Relaxed crystal structures

Ba2NdNbO6 (C2/m), relaxed in r2SCAN:
{"group": "C2/m", "cell": {"a": 10.483, "b": 6.064, "c": 6.119, "beta": 125.28}, "sites": [["Ba", "4i", 0.2486, 0, 0.7434], ["Nd", "2a", 0, 0, 0], ["Nb", "2d", 0, 0.5, 0.5], ["O", "4i", 0.271, 0, 0.2061], ["O", "8j", 0.0351, 0.2678, 0.3072]]}

Ba2TbNbO6 (I4/m), relaxed in r2SCAN:
{"group": "I4/m", "cell": {"a": 5.975, "c": 8.518}, "sites": [["Ba", "4d", 0, 0.5, 0.25], ["Tb", "2a", 0, 0, 0], ["Nb", "2b", 0, 0, 0.5], ["O", "4e", 0, 0, 0.2651], ["O", "8h", 0.2343, 0.2967, 0]]}
